Relaxed structures from a DFT study of W in place of Zr at the 180° domain wall on (010) in polar orthorhombic (Pca21) ZrO2

They can include metastable forms and reference structures, such as a clean host or a free molecule. Learned potentials proposed many of the starting structures, and made any amorphous part.

The defect with the wall at one place (O112WZr55, charge +2), relaxed in r2SCAN+rVV10:
168
Lattice="5.0826 5.2714 0 -5.0826 5.2714 0 0.0007 0.0002 35.3542" pbc="T T T"
O -1.23 1.376 0.219
O -3.771 6.535 0.218
O 1.312 6.535 0.218
O -1.23 6.647 0.219
Zr 0.067 2.812 1.162
Zr -2.474 5.096 1.161
Zr 2.609 5.096 1.161
Zr 0.067 8.084 1.162
O -3.124 3.309 2.132
O 1.958 3.308 2.132
O -0.584 4.597 2.132
O -0.584 9.869 2.132
O -0.569 1.962 2.908
O -3.111 5.942 2.907
O 1.972 5.942 2.907
O -0.568 7.233 2.908
Zr 0.092 0.167 3.861
Zr 0.092 5.439 3.86
Zr -2.449 7.734 3.859
Zr 2.633 7.734 3.859
O -1.183 3.87 4.849
O 1.358 4.028 4.849
O -1.183 9.141 4.85
O -3.724 4.028 4.85
O -1.172 1.228 5.255
O -1.172 6.5 5.254
O -3.713 6.669 5.255
O 1.37 6.669 5.255
Zr 0.087 2.795 6.202
Zr -2.453 5.101 6.201
Zr 2.628 5.101 6.201
Zr 0.087 8.066 6.202
O -3.15 3.329 7.224
O 1.932 3.328 7.223
O -0.608 4.565 7.222
O -0.611 9.834 7.224
O -0.587 1.938 7.949
O 1.956 5.949 7.95
O -3.127 5.952 7.948
O -0.584 7.21 7.949
Zr 0.106 0.157 8.896
Zr 0.108 5.425 8.899
Zr -2.433 7.734 8.896
Zr 2.647 7.732 8.898
O -1.173 3.853 9.922
O -3.717 4.033 9.926
O 1.368 4.029 9.929
O -1.171 9.127 9.932
O -1.141 1.209 10.322
O -1.143 6.483 10.316
O -3.684 6.675 10.313
O 1.398 6.674 10.317
Zr 0.107 2.78 11.249
Zr -2.439 5.103 11.242
Zr 0.106 8.056 11.247
Zr 2.648 5.095 11.253
O -3.15 3.339 12.301
O 1.929 3.333 12.312
O -0.619 4.541 12.292
O -0.621 9.806 12.337
O -0.565 1.927 13.023
O -3.111 5.959 13.01
O 1.977 5.953 13.006
O -0.564 7.203 13.011
Zr 0.13 5.406 13.923
Zr 2.687 7.739 13.93
Zr -4.934 5.421 13.962
Zr -2.387 7.731 13.951
O -1.142 3.832 15.004
O -3.679 4.042 15.004
O 1.391 4.037 14.991
O -1.132 9.101 15.105
O -1.096 1.186 15.425
O -1.097 6.434 15.357
O -3.632 6.686 15.383
O 1.431 6.67 15.35
Zr 0.153 2.783 16.309
Zr -2.4 5.092 16.318
Zr 2.632 5.115 16.295
Zr 0.168 7.984 16.313
O -3.103 3.304 17.335
O 1.988 3.341 17.352
O -0.61 4.502 17.402
O -0.481 9.895 17.552
O 1.942 5.98 18.005
O -0.655 7.179 17.995
O -0.468 1.857 18.116
O -3.274 5.917 18.081
Zr -2.379 2.47 18.992
Zr 0.134 5.441 19.042
Zr -2.428 7.767 19.044
W 0.134 0.166 19.059
O -3.746 4.192 19.938
O -1.084 9.168 19.947
O 1.415 4.087 20.022
O -1.166 3.813 20.051
O 4.007 6.353 20.282
O 1.346 1.417 20.357
O -1.149 6.511 20.392
O 1.442 6.761 20.372
Zr 0.134 2.837 21.44
Zr -2.41 5.142 21.442
Zr 2.656 5.116 21.446
Zr 0.114 8.08 21.437
O 1.98 3.327 22.34
O -3.126 3.354 22.317
O -0.566 4.613 22.362
O -0.59 9.858 22.351
O -0.667 1.931 23.038
O -3.174 5.995 23.088
O 1.899 5.988 23.085
O -0.627 7.231 23.095
Zr 0.041 0.186 24.129
Zr 0.044 5.462 24.147
Zr -2.49 7.75 24.148
Zr 2.577 7.755 24.12
O 1.276 3.903 25.018
O -1.269 4.03 25.02
O 3.818 4.037 25.029
O 1.273 9.178 25.014
O -1.239 1.291 25.443
O 1.301 1.382 25.461
O -1.238 6.556 25.469
O 1.307 6.659 25.463
Zr 0.009 2.825 26.46
Zr -2.531 5.106 26.46
Zr 2.554 5.113 26.459
Zr 0.014 8.101 26.464
O -1.884 3.315 27.378
O -4.422 4.619 27.377
O 0.659 4.62 27.373
O -1.883 8.588 27.378
O 3.22 5.968 28.149
O 0.672 1.968 28.154
O -1.869 5.963 28.154
O 0.673 7.238 28.155
Zr 0.012 0.18 29.163
Zr 0.01 5.45 29.16
Zr -2.53 7.75 29.159
Zr 2.552 7.75 29.162
O 1.271 3.886 30.088
O -1.27 4.04 30.089
O 3.813 4.042 30.088
O 1.271 9.157 30.089
O -1.254 1.4 30.505
O -3.794 6.526 30.506
O 1.288 6.525 30.505
O -1.253 6.672 30.505
Zr 0.011 2.816 31.499
Zr -2.531 5.107 31.498
Zr 2.551 5.107 31.498
Zr 0.01 8.086 31.499
O -1.873 3.312 32.438
O -4.414 4.608 32.439
O 0.669 4.608 32.439
O -1.874 8.583 32.438
O 0.686 1.968 33.218
O -1.854 5.95 33.217
O 3.228 5.95 33.217
O 0.686 7.239 33.217
Zr 0.037 0.18 34.197
Zr 0.038 5.452 34.198
Zr -2.504 7.735 34.196
Zr 2.579 7.735 34.196
O -1.204 3.898 35.129
O -3.746 4.014 35.13
O 1.336 4.014 35.13
O -1.204 9.169 35.128
